Relaxed point defects in LiMnO2 (Pmmn)

Each is one defect in a periodic cell, named by the atoms that it adds and removes. Nearby atoms may have rearranged, and its site needn't be the most stable one. Unless it was free, the lattice is the bulk crystal's, which may come from another functional.

One O vacancy (Li24Mn24O47), relaxed in r2SCAN+U:
95
Lattice="8.4293 0.0012 -5.7308 8.4293 0.0012 5.7308 22.4769 -9.147 0" pbc="T T T"
Mn 21.774 -5.709 -4.478
Mn 10.538 -1.148 -4.46
O 27.383 -8.005 -4.267
O 16.152 -3.432 -4.276
O 18.968 -3.412 -4.267
O 20.372 -5.707 -3.14
O 23.176 -5.709 -3.109
O 25.979 -5.71 -3.14
O 9.125 -1.142 -3.115
O 11.937 -1.135 -3.118
O 14.75 -1.128 -3.115
Mn 25.981 -8.001 -2.914
Mn 28.79 -7.981 -2.921
Mn 31.604 -7.967 -2.924
Mn 14.747 -3.45 -2.924
Mn 17.561 -3.436 -2.921
Mn 20.37 -3.416 -2.914
O 27.385 -8.04 -1.631
O 30.196 -8.019 -1.635
O 33.011 -7.987 -1.636
O 24.572 -7.919 -1.615
Li 21.564 -5.708 -1.611
Li 24.787 -5.708 -1.611
O 21.779 -3.499 -1.615
O 13.341 -3.43 -1.636
O 16.155 -3.398 -1.635
O 18.966 -3.378 -1.631
Li 18.916 -5.727 -1.5
Li 27.435 -5.688 -1.5
Li 10.532 -1.151 -1.497
Li 16.139 -1.244 -1.499
Li 13.342 -1.118 -1.497
Li 4.902 -1.025 -1.493
Li 7.735 -1.025 -1.499
Li 23.174 -8.262 -0.175
Li 31.611 -8.003 -0.159
Li 34.415 -8.023 -0.16
Li 20.367 -7.93 -0.157
Li 25.978 -7.929 -0.155
Li 28.793 -7.942 -0.156
Li 9.125 -3.49 -0.157
Li 17.558 -3.475 -0.156
Li 20.373 -3.488 -0.155
Li 11.936 -3.396 -0.16
Li 14.74 -3.415 -0.159
Li 23.177 -3.155 -0.175
O 20.341 -5.711 -0.081
O 26.01 -5.707 -0.081
O 14.746 -5.709 -0.029
O 17.549 -5.691 -0.028
O 28.802 -5.726 -0.028
O 6.319 -1.15 -0.022
O 14.749 -1.165 -0.017
O 3.508 -1.136 -0.018
O 9.126 -1.105 -0.017
O 11.937 -1.135 -0.015
O 17.555 -1.12 -0.022
Mn 16.148 -5.709 1.252
Mn 18.967 -5.713 1.256
Mn 21.764 -5.713 1.286
Mn 24.587 -5.704 1.286
Mn 27.385 -5.704 1.256
Mn 16.146 -1.152 1.274
Mn 4.907 -1.123 1.27
Mn 7.729 -1.118 1.274
Mn 10.529 -1.133 1.27
Mn 13.345 -1.137 1.27
O 21.77 -7.986 1.455
O 24.573 -7.982 1.455
O 27.394 -8.002 1.466
O 30.199 -7.996 1.474
O 33.008 -7.993 1.473
O 13.343 -3.424 1.473
O 16.152 -3.421 1.474
O 18.957 -3.415 1.466
O 21.778 -3.435 1.455
O 9.128 -1.126 2.621
O 11.937 -1.135 2.622
O 14.747 -1.144 2.621
O 20.274 -5.713 2.675
O 23.176 -5.709 2.66
O 26.077 -5.704 2.675
Mn 25.985 -7.975 2.81
Mn 28.795 -8.003 2.821
Mn 31.604 -7.966 2.824
Mn 14.747 -3.451 2.824
Mn 17.556 -3.414 2.821
Mn 20.366 -3.442 2.81
O 27.391 -8.027 4.101
O 30.207 -7.923 4.117
O 16.144 -3.495 4.117
O 18.96 -3.391 4.101
Li 21.775 -5.686 4.218
Li 24.576 -5.731 4.218
Li 10.543 -1.245 4.238
